Relaxed crystal structures

NiMnF8 (Imm2), relaxed in r2SCAN+U:
{"group": "Imm2", "cell": {"a": 6.28, "b": 6.15, "c": 5.719}, "sites": [["Mn", "2a", 0, 0, 0], ["Ni", "2b", 0, 0.5, 0.2661], ["F", "4d", 0, 0.2053, 0.8016], ["F", "4d", 0, 0.2061, 0.264], ["F", "4c", 0.3033, 0, 0.5608], ["F", "4c", 0.2958, 0, 0.0095]]}

NiMnF8 (Imm2), relaxed in r2SCAN:
{"group": "Imm2", "cell": {"a": 6.273, "b": 6.144, "c": 5.709}, "sites": [["Mn", "2a", 0, 0, 0], ["Ni", "2b", 0, 0.5, 0.2661], ["F", "4d", 0, 0.2052, 0.8022], ["F", "4d", 0, 0.2054, 0.2637], ["F", "4c", 0.3028, 0, 0.5605], ["F", "4c", 0.2956, 0, 0.01]]}

MnFeF8 (Imm2), relaxed in r2SCAN+U:
{"group": "Imm2", "cell": {"a": 6.307, "b": 6.594, "c": 5.583}, "sites": [["Mn", "2a", 0, 0, 0], ["Fe", "2b", 0, 0.5, 0.2452], ["F", "4d", 0, 0.1918, 0.7905], ["F", "4d", 0, 0.195, 0.2455], ["F", "4c", 0.3028, 0, 0.5364], ["F", "4c", 0.2989, 0, -0.0014]]}

MnGeF8 (Imm2), relaxed in r2SCAN+U:
{"group": "Imm2", "cell": {"a": 6.205, "b": 6.355, "c": 5.7}, "sites": [["Mn", "2a", 0, 0, 0], ["Ge", "2b", 0, 0.5, 0.2352], ["F", "4d", 0, 0.2012, 0.803], ["F", "4d", 0, 0.2066, 0.252], ["F", "4c", 0.2867, 0, 0.5461], ["F", "4c", 0.3043, 0, -0.004]]}

MnGeF8 (Imm2), relaxed in r2SCAN:
{"group": "Imm2", "cell": {"a": 6.203, "b": 6.349, "c": 5.698}, "sites": [["Mn", "2a", 0, 0, 0], ["Ge", "2b", 0, 0.5, 0.2358], ["F", "4d", 0, 0.2008, 0.8034], ["F", "4d", 0, 0.2063, 0.2521], ["F", "4c", 0.2868, 0, 0.5464], ["F", "4c", 0.3041, 0, -0.0035]]}

MnGeF8 (C2/c), relaxed in r2SCAN+U:
{"group": "C2/c", "cell": {"a": 8.976, "b": 5.745, "c": 9.192, "beta": 91.67}, "sites": [["Mn", "4e", 0, 0.0309, 0.25], ["Ge", "4c", 0.25, 0.25, 0], ["F", "8f", 0.1508, 0.0226, 0.1147], ["F", "8f", 0.9003, 0.7821, 0.1444], ["F", "8f", 0.0979, 0.23, 0.3517], ["F", "8f", 0.1526, 0.4686, 0.0774]]}

MnGeF8 (C2/m), relaxed in r2SCAN+U:
{"group": "C2/m", "cell": {"a": 9.732, "b": 5.315, "c": 4.619, "beta": 90.71}, "sites": [["Mn", "2a", 0, 0, 0], ["Ge", "2d", 0, 0.5, 0.5], ["F", "8j", 0.0686, 0.2489, 0.2488], ["F", "4i", 0.1543, 0, 0.8156], ["F", "4i", 0.6531, 0, 0.6785]]}
